Relaxed point defects in Sn5Te7 (C2/m)

Each is one defect in a periodic cell, named by the atoms that it adds and removes. Nearby atoms may have rearranged, and its site needn't be the most stable one. Unless it was free, the lattice is the bulk crystal's, which may come from another functional.

One interstitial Cl atom (ClSn30Te42), relaxed in r2SCAN+rVV10 with the lattice free:
73
Lattice="0 -12.9171 -0.0003 -14.1988 0 0.012 -18.1164 19.3759 -12.9382" pbc="T T T"
Sn -18.072 6.433 -12.875
Sn -18.072 10.758 -12.875
Sn -25.269 12.907 -12.895
Sn -25.269 17.202 -12.895
Te -30.11 12.856 -12.517
Te -30.11 17.252 -12.517
Te -23.225 6.547 -12.412
Te -30.238 8.596 -12.383
Te -23.225 10.644 -12.411
Te -23.19 15.054 -12.406
Sn -21.376 4.478 -11.009
Sn -21.376 12.713 -11.009
Sn -28.151 6.463 -10.63
Sn -20.991 8.596 -10.623
Sn -28.151 10.729 -10.63
Sn -28.185 15.054 -10.644
Cl -18.02 15.054 -10.469
Te -26.187 4.299 -10.068
Te -19.107 6.291 -10.119
Te -26.126 8.596 -10.144
Te -19.107 10.901 -10.119
Te -26.187 12.892 -10.068
Te -20.604 2.137 -9.34
Te -23.231 2.137 -8.368
Te -15.985 8.596 -8.432
Te -15.872 -0.037 -8.322
Te -15.872 4.311 -8.322
Te -22.996 6.441 -8.341
Te -22.996 10.75 -8.341
Sn -10.545 8.595 -7.267
Sn -17.547 2.137 -7.154
Sn -17.644 6.417 -7.249
Sn -17.644 10.774 -7.249
Sn -10.587 -0.184 -7.146
Sn -10.587 4.457 -7.146
Te -19.645 -0.026 -6.508
Te -12.419 2.137 -6.453
Te -19.645 4.3 -6.507
Te -19.61 8.595 -6.476
Te -12.491 -2.233 -6.329
Te -12.491 6.507 -6.329
Sn -14.655 8.595 -5.79
Sn -21.575 -2.175 -5.696
Sn -14.498 -0.001 -5.691
Sn -14.498 4.275 -5.691
Sn -21.575 6.449 -5.695
Sn -21.666 2.137 -5.628
Te -9.138 -4.322 -4.674
Te -16.272 -2.144 -4.635
Te -9.146 -0.064 -4.584
Te -16.253 2.137 -4.58
Te -9.146 4.338 -4.584
Te -16.272 6.417 -4.635
Te -13.241 -4.322 -2.92
Te -6.086 2.137 -2.885
Te -13.29 -8.631 -2.777
Te -6.17 -6.497 -2.793
Te -6.17 -2.146 -2.793
Te -13.29 -0.012 -2.777
Sn -11.246 -6.5 -2.504
Sn -11.246 -2.143 -2.503
Sn -4.183 -4.322 -2.355
Sn -4.124 -8.598 -2.315
Sn -4.124 -0.045 -2.315
Sn -11.288 2.137 -2.333
Te -9.14 -8.61 -0.57
Te -1.837 -6.349 -0.589
Te -9.127 -4.322 -0.566
Te -1.837 -2.294 -0.588
Te -9.14 -0.033 -0.57
Te -1.966 -10.78 -0.529
Sn -7.215 -10.78 -0.099
Sn -13.899 -4.322 -0.102
